Relaxed structures: P41212 SiO2(100) on I-43m Li3NbO4(110)

3 cells of SiO2(100) on 2 of Li3NbO4(110), with [011] along [001]; the film is strained by −0.4% and −2.6% in the plane and +0.1% along its normal. The learned potential PET-MAD placed the film on the substrate, for up to three pairs of terminations. DFT then relaxed up to 6 Å on each side of the interface, with the rest of the substrate held and the rest of the film rigid, and the same atoms of each slab alone.

The interface (72 Li, 24 Nb, 192 O and 48 Si atoms), relaxed in r2SCAN+rVV10:
336
Lattice="4.8263 6.8254 0 -9.6526 6.8254 0 0 0 50.4" pbc="T T F"
O -1.834 5.027 6.703
O -4.298 6.767 6.705
O 2.942 6.767 6.705
O -4.248 11.852 6.703
Li -2.736 3.428 6.915
Li -5.501 5.383 6.921
Li 1.738 5.383 6.921
Li -5.149 10.254 6.915
Nb -3.019 5.96 7.721
Nb -5.432 12.786 7.721
O -4.184 4.314 7.939
O -6.598 11.14 7.939
O -1.822 2.509 8.211
Li -0.711 4.368 8.179
O -6.675 5.939 8.213
O 0.564 5.939 8.213
O -9.096 7.607 8.234
Li -5.293 7.61 8.182
O -1.857 7.607 8.234
Li 1.947 7.61 8.182
O -4.235 9.335 8.211
Li -3.124 11.193 8.179
Li -7.689 9.596 8.374
Li -0.45 9.596 8.374
O 0.563 3.337 9.515
O -1.857 5.27 9.546
O -4.063 6.83 9.547
O 3.177 6.83 9.547
O -6.689 8.466 9.517
O 0.55 8.466 9.517
O -1.85 10.163 9.515
O -4.27 12.095 9.546
Nb -0.687 1.913 9.558
Li -3.118 3.368 9.562
Li -5.438 5.006 9.564
Li 1.801 5.006 9.564
Nb -7.617 6.813 9.556
Nb -0.377 6.813 9.556
Nb -3.1 8.739 9.558
Li -5.531 10.193 9.562
O -9.1 7.604 10.914
O -1.86 7.604 10.914
O -1.738 2.503 10.999
Li 1.899 2.685 11.006
O -4.17 4.341 10.987
O 3.07 4.341 10.987
O -6.712 6.02 11
O 0.528 6.02 11
O -4.151 9.328 10.999
Li -0.514 9.51 11.006
Li -0.517 4.251 11.189
Nb -3.09 5.869 11.206
Nb 4.149 5.868 11.206
Li -5.475 7.756 11.187
Li 1.764 7.756 11.187
Li -2.93 11.076 11.189
Li -2.925 3.306 12.414
Li -5.561 5.17 12.414
O -1.847 5.163 12.427
Li 1.679 5.17 12.414
O -4.17 6.805 12.427
O 3.07 6.805 12.427
Li -5.338 10.132 12.414
O -4.26 11.988 12.427
Li -0.734 1.757 12.59
O 0.657 3.392 12.577
Li -7.751 6.719 12.59
Li -0.512 6.719 12.59
O -6.673 8.575 12.577
Li -3.147 8.583 12.59
O 0.566 8.575 12.577
O -1.756 10.218 12.577
Nb 1.733 2.45 13.791
Li -0.655 4.345 13.843
Li -5.338 7.656 13.843
Li 1.902 7.656 13.843
Nb -0.68 9.276 13.791
Li -3.069 11.17 13.843
O 0.657 0.929 14
O -1.88 2.591 14.035
O -6.583 5.917 14.035
O 0.657 5.917 14.035
Li -2.925 6.102 14.028
Li 4.315 6.102 14.028
O -1.757 7.754 14
O -4.293 9.417 14.035
O -4.276 4.191 14.11
O 2.963 4.191 14.11
Li -0.655 1.549 15.457
Nb -2.785 3.413 15.457
O 0.762 3.413 15.457
O -1.88 5.055 15.457
Nb -5.507 5.338 15.457
Nb 1.733 5.337 15.457
Li -7.974 6.724 15.457
O -4.26 6.738 15.457
Li -0.734 6.724 15.457
O 2.979 6.738 15.457
Li -3.069 8.374 15.457
O -6.689 8.682 15.457
O 0.55 8.682 15.457
Nb -5.198 10.238 15.457
O -1.651 10.238 15.457
O -4.293 11.881 15.457
O -4.276 4.191 16.805
O 2.963 4.191 16.805
O 0.657 0.929 16.915
O -1.88 2.591 16.88
O -6.583 5.917 16.88
O 0.657 5.917 16.88
Li -2.925 6.102 16.887
Li 4.315 6.102 16.887
O -1.757 7.754 16.915
O -4.293 9.417 16.88
Nb 1.733 2.45 17.124
Li -0.655 4.345 17.072
Li -5.338 7.656 17.072
Li 1.902 7.656 17.072
Nb -0.68 9.276 17.124
Li -3.069 11.17 17.072
Li -0.734 1.757 18.325
O 0.657 3.392 18.338
Li -7.751 6.719 18.325
Li -0.512 6.719 18.325
O -6.673 8.575 18.338
Li -3.147 8.583 18.325
O 0.566 8.575 18.338
O -1.756 10.218 18.338
Li -2.925 3.306 18.501
Li -5.561 5.17 18.501
O -1.847 5.163 18.488
Li 1.679 5.17 18.501
O -4.17 6.805 18.488
O 3.07 6.805 18.488
Li -5.338 10.132 18.501
O -4.26 11.988 18.488
Nb -3.062 5.884 19.69
Nb 4.135 5.873 19.682
Li -5.478 7.774 19.718
Li -2.964 11.099 19.707
Li -0.481 4.182 19.77
Li 1.783 7.729 19.806
O -4.138 4.357 19.945
O -6.694 5.992 19.887
Li -7.749 9.491 19.941
O -6.58 11.152 19.872
O -1.73 2.499 19.986
O 0.482 5.991 19.976
O -9.097 7.579 19.977
O -4.09 9.325 19.972
Li -0.448 9.481 19.993
O -1.886 7.58 20.076
Li -5.508 4.949 21.349
Li 1.799 4.923 21.341
Nb -7.585 6.808 21.342
O 3.179 6.805 21.334
Li -5.531 10.071 21.315
O -4.237 12.004 21.283
Nb -0.652 1.878 21.425
Li -3.032 3.324 21.377
O 0.612 3.27 21.418
O -6.666 8.454 21.366
Nb -3.019 8.815 21.448
O -1.93 5.287 21.452
Nb -0.351 6.741 21.489
O -4.106 6.812 21.456
O 0.573 8.39 21.52
O -1.737 10.149 21.567
O -9.085 7.487 22.614
O -6.66 5.941 22.658
O -1.877 7.575 22.721
Li -5.439 7.679 22.69
O -6.54 11.129 22.718
O -1.715 2.496 22.832
O -3.971 4.312 22.838
O 0.618 5.837 22.776
Li 1.993 7.524 22.807
O -4.239 9.24 22.765
Li -7.679 9.537 22.806
Nb -5.265 12.468 22.927
Nb -3.196 5.95 22.972
Li -0.282 9.454 22.985
Li -0.261 4.036 23.241
Li -2.587 11.162 23.379
Li 1.861 5.011 24.148
O 3.106 6.63 24.143
Li -2.669 3.438 24.213
O -4.583 6.694 24.224
O -4.191 11.804 24.185
O -1.77 5.431 24.33
Li -4.389 9.982 24.508
O 1.172 3.247 24.564
O -6.849 8.045 25.075
O 0.608 9.711 25.094
O -2.438 9.848 25.175
O 0.278 7.146 25.415
Si -5.48 7.264 25.455
Li -0.832 10.793 25.495
O 0.291 0.914 25.612
Si 1.441 2.049 25.582
Si -1.116 6.309 25.552
Si 3.655 7.116 25.587
O -4.563 8.478 26.034
Si 1.003 8.49 26.032
O -2.231 7.31 26.148
O 2.613 8.257 26.051
Si -2.942 8.76 26.22
O -5.829 5.944 26.406
O 3.628 5.758 26.476
O -0.756 5.174 26.625
O 1.625 2.475 27.175
O 0.743 8.814 27.622
O -2.893 9.274 27.756
Si -6.136 5.441 27.943
Si 3.548 5.228 27.988
O -2.791 4.447 28.053
Si -1.247 4.925 28.129
O -2.841 11.867 28.249
O -5.303 4.103 28.255
O 2.011 4.826 28.264
O -5.143 10.763 28.251
Si 1.225 3.422 28.432
Si -3.893 3.348 28.491
O -0.368 3.662 28.591
Si -3.586 10.453 28.605
O 3.963 6.468 28.929
O -5.666 6.63 28.889
O -0.991 6.285 28.984
O 1.579 2.927 29.921
O -3.547 2.978 30.029
O -3.43 9.94 30.136
Si -5.459 6.888 30.456
Si -0.633 6.888 30.456
Si 4.193 6.888 30.456
O -8.741 7.298 30.658
O -3.914 7.298 30.658
O 0.912 7.298 30.658
O -1.502 1.373 30.814
O -6.329 8.198 30.814
O -1.502 8.198 30.814
Si -7.873 8.612 31.012
Si -3.047 8.612 31.012
Si 1.779 8.612 31.012
O -5.829 5.636 31.402
O -1.003 5.636 31.402
O 3.823 5.636 31.402
O 1.542 2.229 32.542
O -3.285 9.055 32.542
O 1.542 9.055 32.542
Si -6.068 5.203 32.935
Si -1.242 5.203 32.935
Si 3.585 5.203 32.935
O -2.787 4.794 33.138
O 2.04 4.794 33.138
O -2.787 11.62 33.138
O -5.198 3.893 33.293
O -0.371 3.893 33.293
O -5.198 10.718 33.293
Si -3.654 3.479 33.49
Si 1.172 3.479 33.49
Si -3.654 10.305 33.49
O -5.699 6.456 33.879
O -0.872 6.456 33.879
O 3.954 6.456 33.879
O -3.414 3.037 35.02
O 1.412 3.037 35.02
O -3.414 9.863 35.02
Si -5.459 6.888 35.412
Si -0.633 6.888 35.412
Si 4.193 6.888 35.412
O -8.741 7.298 35.615
O -3.914 7.298 35.615
O 0.912 7.298 35.615
O -1.502 1.373 35.771
O -6.329 8.198 35.771
O -1.502 8.198 35.771
Si -7.873 8.612 35.968
Si -3.047 8.612 35.968
Si 1.779 8.612 35.968
O -5.829 5.636 36.358
O -1.003 5.636 36.358
O 3.823 5.636 36.358
O 1.542 2.229 37.498
O -3.285 9.055 37.498
O 1.542 9.055 37.498
Si -6.068 5.203 37.892
Si -1.242 5.203 37.892
Si 3.585 5.203 37.892
O -2.787 4.794 38.094
O 2.04 4.794 38.094
O -2.787 11.62 38.094
O -5.198 3.893 38.25
O -0.371 3.893 38.25
O -5.198 10.718 38.25
Si -3.654 3.479 38.447
Si 1.172 3.479 38.447
Si -3.654 10.305 38.447
O -5.699 6.456 38.836
O -0.872 6.456 38.836
O 3.954 6.456 38.836
O -3.415 3.024 39.984
O 1.412 3.024 39.984
O -3.415 9.849 39.984
Si -5.457 6.844 40.384
Si -0.63 6.844 40.384
Si 4.196 6.844 40.384
O -8.729 7.261 40.577
O -3.903 7.261 40.577
O 0.923 7.261 40.577
O -1.483 1.359 40.729
O -6.309 8.184 40.729
O -1.483 8.184 40.729
Si -7.855 8.565 40.896
Si -3.028 8.565 40.896
Si 1.798 8.565 40.896
O -5.837 5.558 41.271
O -1.011 5.558 41.271
O 3.816 5.558 41.271
O 1.484 2.297 42.414
O -3.342 9.123 42.414
O 1.484 9.123 42.414
Si -3.825 3.726 42.857
Si 1.001 3.726 42.857
Si -6.093 5.49 42.919
Si -1.267 5.49 42.919
Si 3.559 5.49 42.919
Si -3.825 10.552 42.857
O -2.841 4.915 43.025
O 1.985 4.915 43.025
O -2.841 11.74 43.025
O -5.316 3.99 43.234
O -0.49 3.99 43.234
O -5.316 10.816 43.234
O -5.743 6.739 43.711
O -0.916 6.739 43.711
O 3.91 6.739 43.711

The strained slab of P41212 SiO2(100) alone (96 O and 48 Si atoms), relaxed in r2SCAN+rVV10:
144
Lattice="4.8263 6.8254 0 -9.6526 6.8254 0 0 0 32" pbc="T T F"
O -3.469 3.361 6.861
O 1.379 3.372 6.859
O -3.451 10.192 6.859
O -8.671 7.431 7.262
O -3.841 7.425 7.265
O 0.984 7.42 7.267
O -1.502 1.507 7.406
O -6.329 8.322 7.412
O -1.503 8.324 7.41
Si -5.342 7.139 7.566
Si -0.518 7.138 7.565
Si 4.308 7.146 7.564
Si -7.886 8.917 7.585
Si -3.061 8.914 7.586
Si 1.762 8.912 7.586
O -5.812 5.719 8.039
O -0.99 5.718 8.037
O 3.838 5.725 8.037
O 1.583 8.949 9.245
O -8.074 8.953 9.243
O -3.245 8.95 9.244
Si -6.088 5.151 9.556
Si -1.262 5.151 9.555
Si 3.565 5.153 9.554
O -2.805 4.774 9.753
O 2.023 4.776 9.753
O -2.805 11.601 9.754
O -5.21 3.846 9.871
O -0.385 3.846 9.869
O -5.21 10.673 9.868
Si -3.657 3.433 10.087
Si 1.169 3.436 10.087
Si -3.657 10.26 10.086
O -5.689 6.432 10.47
O -0.862 6.432 10.47
O 3.964 6.433 10.47
O -3.44 3.061 11.648
O 1.385 3.061 11.647
O -3.441 9.886 11.647
Si -5.461 6.892 12.006
Si -0.634 6.892 12.006
Si 4.192 6.892 12.006
O -8.742 7.302 12.208
O -3.916 7.302 12.208
O 0.911 7.302 12.208
O -1.504 1.377 12.364
O -6.33 8.202 12.364
O -1.504 8.202 12.364
Si -7.875 8.616 12.562
Si -3.048 8.616 12.562
Si 1.778 8.616 12.562
O -5.831 5.64 12.952
O -1.004 5.64 12.952
O 3.822 5.64 12.952
O 1.54 2.233 14.092
O -3.286 9.059 14.092
O 1.54 9.059 14.092
Si -6.069 5.207 14.485
Si -1.243 5.207 14.485
Si 3.583 5.207 14.485
O -2.788 4.798 14.688
O 2.038 4.798 14.688
O -2.788 11.623 14.688
O -5.199 3.897 14.843
O -0.373 3.897 14.843
O -5.199 10.722 14.843
Si -3.655 3.483 15.04
Si 1.171 3.483 15.04
Si -3.655 10.309 15.04
O -5.7 6.46 15.429
O -0.874 6.46 15.429
O 3.953 6.46 15.429
O -3.415 3.041 16.57
O 1.411 3.041 16.57
O -3.415 9.867 16.57
Si -5.461 6.892 16.962
Si -0.634 6.892 16.962
Si 4.192 6.892 16.962
O -8.742 7.302 17.165
O -3.916 7.302 17.165
O 0.911 7.302 17.165
O -1.504 1.377 17.321
O -6.33 8.202 17.321
O -1.504 8.202 17.321
Si -7.875 8.616 17.518
Si -3.048 8.616 17.518
Si 1.778 8.616 17.518
O -5.831 5.64 17.909
O -1.004 5.64 17.909
O 3.822 5.64 17.909
O 1.54 2.233 19.049
O -3.286 9.059 19.049
O 1.54 9.059 19.049
Si -6.069 5.207 19.442
Si -1.243 5.207 19.442
Si 3.583 5.207 19.442
O -2.788 4.798 19.644
O 2.038 4.798 19.644
O -2.788 11.623 19.644
O -5.199 3.897 19.8
O -0.373 3.897 19.8
O -5.199 10.722 19.8
Si -3.655 3.483 19.997
Si 1.171 3.483 19.997
Si -3.655 10.309 19.997
O -5.7 6.46 20.386
O -0.874 6.46 20.386
O 3.953 6.46 20.386
O -3.416 3.028 21.534
O 1.41 3.028 21.534
O -3.416 9.853 21.534
Si -5.458 6.848 21.934
Si -0.632 6.848 21.934
Si 4.194 6.848 21.934
O -8.731 7.265 22.127
O -3.904 7.265 22.127
O 0.922 7.265 22.127
O -1.484 1.363 22.279
O -6.31 8.188 22.279
O -1.484 8.188 22.279
Si -7.856 8.569 22.447
Si -3.03 8.569 22.447
Si 1.797 8.569 22.447
O -5.838 5.562 22.821
O -1.012 5.562 22.821
O 3.814 5.562 22.821
O 1.482 2.301 23.964
O -3.344 9.127 23.964
O 1.482 9.127 23.964
Si -3.826 3.73 24.407
Si 1 3.73 24.407
Si -3.826 10.556 24.407
Si -6.095 5.494 24.469
Si -1.269 5.494 24.469
Si 3.558 5.494 24.469
O -2.842 4.919 24.575
O 1.984 4.919 24.575
O -2.843 11.744 24.575
O -5.317 3.994 24.785
O -0.491 3.994 24.785
O -5.317 10.82 24.785
O -5.744 6.744 25.261
O -0.918 6.744 25.261
O 3.908 6.744 25.261

The interface (72 Li, 24 Nb, 192 O and 48 Si atoms), relaxed in r2SCAN+rVV10:
336
Lattice="4.8263 6.8254 0 -9.6526 6.8254 0 0 0 50.4" pbc="T T F"
O -4.023 6.815 6.641
O 3.216 6.815 6.641
O -1.808 4.888 6.688
O -4.221 11.713 6.688
Li -0.569 1.458 6.788
Li -2.982 8.284 6.788
Li -2.768 3.32 6.902
Li -5.181 10.146 6.902
Nb -3.029 5.742 7.735
Nb -5.442 12.568 7.735
O -1.674 2.392 8.038
O -4.08 4.171 8.025
Li -5.261 7.381 8.035
Li 1.978 7.381 8.035
O -4.087 9.217 8.038
O -6.493 10.997 8.025
Li -0.544 4.406 8.061
O -9.044 7.637 8.14
O -1.804 7.637 8.14
Li -2.957 11.232 8.061
O -6.612 5.96 8.195
O 0.627 5.96 8.195
Li -7.675 9.55 8.363
Li -0.435 9.55 8.363
Nb -0.649 1.885 9.549
O 0.575 3.329 9.486
Li -5.417 4.974 9.464
Li 1.823 4.974 9.464
O -1.812 5.27 9.507
Nb -7.58 6.806 9.485
O -4.027 6.784 9.492
Nb -0.34 6.806 9.485
O 3.213 6.784 9.492
O -6.655 8.459 9.51
O 0.585 8.459 9.51
Nb -3.062 8.711 9.549
O -1.839 10.154 9.486
O -4.225 12.095 9.507
Li -3.123 3.282 9.571
Li -5.536 10.108 9.571
O 0.531 0.796 10.867
O -1.764 2.506 10.917
O -1.882 7.622 10.867
O -4.177 9.332 10.917
O -4.162 4.331 10.965
O -6.712 6.028 10.971
O 0.527 6.028 10.971
Li -7.74 9.507 10.973
Li -0.501 9.507 10.973
O -6.575 11.157 10.965
Li -0.5 4.287 11.125
Li -5.505 7.734 11.141
Li 1.735 7.734 11.141
Li -2.913 11.112 11.125
Nb -3.096 5.862 11.164
Nb 4.143 5.862 11.164
Li -2.925 3.306 12.371
Li -5.561 5.17 12.371
O -1.847 5.163 12.384
Li 1.679 5.17 12.371
O -4.17 6.805 12.384
O 3.07 6.805 12.384
Li -5.338 10.132 12.371
O -4.26 11.988 12.384
Li -0.734 1.757 12.547
O 0.657 3.392 12.534
Li -7.751 6.719 12.547
Li -0.512 6.719 12.547
O -6.673 8.575 12.534
Li -3.147 8.583 12.547
O 0.566 8.575 12.534
O -1.756 10.218 12.534
Nb 1.733 2.45 13.748
Nb -0.68 9.276 13.748
Li -0.655 4.345 13.8
Li -5.338 7.656 13.8
Li 1.902 7.656 13.8
Li -3.069 11.17 13.8
O 0.657 0.929 13.957
O -1.88 2.591 13.992
O -6.583 5.917 13.992
O 0.657 5.917 13.992
Li -2.925 6.102 13.985
Li 4.315 6.102 13.985
O -1.757 7.754 13.957
O -4.293 9.417 13.992
O -4.276 4.191 14.067
O 2.963 4.191 14.067
Li -0.655 1.549 15.414
Nb -2.785 3.413 15.414
O 0.762 3.413 15.414
O -1.88 5.055 15.414
Nb -5.507 5.338 15.414
Nb 1.733 5.337 15.414
Li -7.974 6.724 15.414
O -4.26 6.738 15.414
Li -0.734 6.724 15.414
O 2.979 6.738 15.414
Li -3.069 8.374 15.414
O -6.689 8.682 15.414
O 0.55 8.682 15.414
Nb -5.198 10.238 15.414
O -1.651 10.238 15.414
O -4.293 11.881 15.414
O -1.88 2.591 16.837
O -4.276 4.191 16.762
O 2.963 4.191 16.762
O -6.583 5.917 16.837
O 0.657 5.917 16.837
Li -2.925 6.102 16.844
Li 4.315 6.102 16.844
O -4.293 9.417 16.837
O 0.657 0.929 16.872
O -1.757 7.754 16.872
Li -0.655 4.345 17.029
Li -5.338 7.656 17.029
Li 1.902 7.656 17.029
Li -3.069 11.17 17.029
Nb 1.733 2.45 17.081
Nb -0.68 9.276 17.081
Li -0.734 1.757 18.282
O 0.657 3.392 18.295
Li -7.751 6.719 18.282
Li -0.512 6.719 18.282
O -6.673 8.575 18.295
Li -3.147 8.583 18.282
O 0.566 8.575 18.295
O -1.756 10.218 18.295
O -1.847 5.163 18.445
O -4.17 6.805 18.445
O 3.07 6.805 18.445
O -4.26 11.988 18.445
Li -2.925 3.306 18.458
Li -5.561 5.17 18.458
Li 1.679 5.17 18.458
Li -5.338 10.132 18.458
Nb -3.077 5.864 19.645
Nb 4.146 5.874 19.649
Li -0.545 4.276 19.745
Li -5.427 7.761 19.688
Li 1.665 7.76 19.704
Li -2.908 11.083 19.683
O -4.169 4.335 19.82
Li 1.915 2.724 19.946
O -6.745 6.036 19.862
O 0.537 5.995 19.871
O -1.878 7.617 19.922
O -4.112 9.362 19.871
Li -0.478 9.488 19.912
O -6.564 11.175 19.919
O 0.471 0.754 20.043
O -1.754 2.462 19.963
Li -3.176 3.293 21.259
Li -5.446 4.956 21.295
O -1.861 5.27 21.264
O -4.111 6.838 21.281
Nb -7.561 6.872 21.334
O 0.546 8.412 21.348
O -6.679 8.503 21.326
Nb -2.997 8.789 21.301
Li -5.497 10.046 21.3
Nb -0.687 1.925 21.414
Li 1.768 4.917 21.434
Nb -0.373 6.752 21.357
O -1.767 10.192 21.415
O -4.221 12.055 21.383
O 0.563 3.288 21.491
O 3.24 6.66 21.504
O -4.081 4.336 22.632
O -6.599 6.049 22.629
O -1.869 7.568 22.573
O -4.173 9.277 22.623
O 0.605 5.931 22.674
Li -5.368 7.659 22.734
O 0.548 0.775 22.751
O -1.853 2.286 22.824
Nb -3.244 5.976 22.903
Li 1.821 7.453 22.895
Li -0.383 9.36 22.889
Nb -5.316 12.553 22.933
O -6.302 11.021 22.958
Li -2.431 11.174 23.075
Li 1.506 2.589 23.27
Li -0.324 4.51 23.5
Li -3.039 3.296 23.88
Li -5.045 9.946 24.013
O -4.278 6.827 24.079
Li -0.813 1.515 24.334
O -2.01 5.162 24.291
O 3.032 6.567 24.277
O -3.859 12.066 24.31
O 0.316 9.307 24.702
O 0.2 2.973 24.786
O -1.621 11.028 25.219
O 0.885 5.266 25.604
Si 2.378 5.885 25.622
O -5.212 9.209 25.616
Si -2.894 11.95 25.658
Li -4.596 7.482 25.779
Si -0.207 10.333 25.783
Si -2.464 5.254 25.856
O -3.981 4.747 26.009
Si 0.128 3.892 26.094
O -6.304 11.557 26.163
O -7.169 6.488 26.409
O -2.488 6.756 26.503
O -1.388 4.299 26.58
O 2.32 7.142 26.608
Si -5.222 10.442 26.603
O -3.786 11.197 26.743
O -0.409 9.82 27.329
O 0.68 3.262 27.481
Si -6.931 6.908 27.981
Si -2.222 7.16 28.066
O -5.465 9.966 28.124
O -0.623 0.951 28.186
O -5.369 7.328 28.193
Si 2.645 7.364 28.162
O -0.659 7.452 28.313
O -3.129 8.47 28.404
O -7.748 8.172 28.521
Si 0.124 8.858 28.516
Si 0.477 2.072 28.554
O 1.724 8.626 28.553
Si -4.698 8.709 28.78
O -7.318 5.693 28.946
O -2.624 5.886 28.969
O 2.328 6.016 29.01
O 0.09 2.557 30.043
O -0.157 9.348 30.02
O -4.831 9.113 30.333
Si -7.625 5.436 30.506
Si -2.799 5.436 30.506
Si 2.027 5.436 30.506
O -4.344 5.026 30.708
O 0.482 5.026 30.708
O -4.344 11.852 30.708
O -1.93 4.126 30.865
O 2.897 4.126 30.865
O -1.93 10.951 30.865
Si -5.211 3.712 31.062
Si -0.385 3.712 31.062
Si -5.211 10.537 31.062
O -7.255 6.688 31.452
O -2.429 6.688 31.452
O 2.397 6.688 31.452
O -0.147 3.269 32.592
O -4.974 10.095 32.592
O -0.147 10.095 32.592
Si -7.017 7.121 32.985
Si -2.191 7.121 32.985
Si 2.636 7.121 32.985
O -0.645 0.705 33.188
O -5.472 7.53 33.188
O -0.645 7.53 33.188
O -7.887 8.431 33.344
O -3.061 8.431 33.344
O 1.766 8.431 33.344
Si 0.222 2.019 33.541
Si -4.604 8.845 33.541
Si 0.222 8.845 33.541
O -7.386 5.868 33.93
O -2.56 5.868 33.93
O 2.267 5.868 33.93
O -0.018 2.461 35.071
O -4.844 9.287 35.071
O -0.018 9.287 35.071
Si -7.625 5.436 35.463
Si -2.799 5.436 35.463
Si 2.027 5.436 35.463
O -4.344 5.026 35.665
O 0.482 5.026 35.665
O -4.344 11.852 35.665
O -1.93 4.126 35.822
O 2.897 4.126 35.822
O -1.93 10.951 35.822
Si -5.211 3.712 36.019
Si -0.385 3.712 36.019
Si -5.211 10.537 36.019
O -7.255 6.688 36.409
O -2.429 6.688 36.409
O 2.397 6.688 36.409
O -0.147 3.269 37.549
O -4.974 10.095 37.549
O -0.147 10.095 37.549
Si -7.017 7.121 37.942
Si -2.191 7.121 37.942
Si 2.636 7.121 37.942
O -0.645 0.705 38.145
O -5.472 7.53 38.145
O -0.645 7.53 38.145
O -7.887 8.431 38.3
O -3.061 8.431 38.3
O 1.766 8.431 38.3
Si 0.222 2.019 38.498
Si -4.604 8.845 38.498
Si 0.222 8.845 38.498
O -7.386 5.868 38.886
O -2.56 5.868 38.886
O 2.267 5.868 38.886
O -0.017 2.475 40.035
O -4.844 9.3 40.035
O -0.017 9.3 40.035
Si -7.628 5.48 40.434
Si -2.802 5.48 40.434
Si 2.025 5.48 40.434
O -4.355 5.063 40.627
O 0.471 5.063 40.627
O -4.355 11.889 40.627
O -1.949 4.14 40.78
O 2.877 4.14 40.78
O -1.949 10.965 40.78
Si -5.23 3.759 40.947
Si -0.404 3.76 40.947
Si -5.23 10.585 40.947
O -7.248 6.766 41.322
O -2.421 6.766 41.322
O 2.405 6.766 41.322
O -0.09 3.201 42.464
O -4.916 10.027 42.464
O -0.09 10.027 42.464
Si 0.393 1.772 42.908
Si -4.433 8.598 42.908
Si 0.393 8.598 42.908
Si -6.991 6.834 42.969
Si -2.165 6.834 42.969
Si 2.661 6.834 42.969
O -0.591 0.584 43.076
O -5.417 7.409 43.076
O -0.591 7.409 43.076
O -7.769 8.334 43.285
O -2.942 8.334 43.285
O 1.884 8.334 43.285
O -7.342 5.585 43.762
O -2.516 5.585 43.762
O 2.311 5.585 43.762
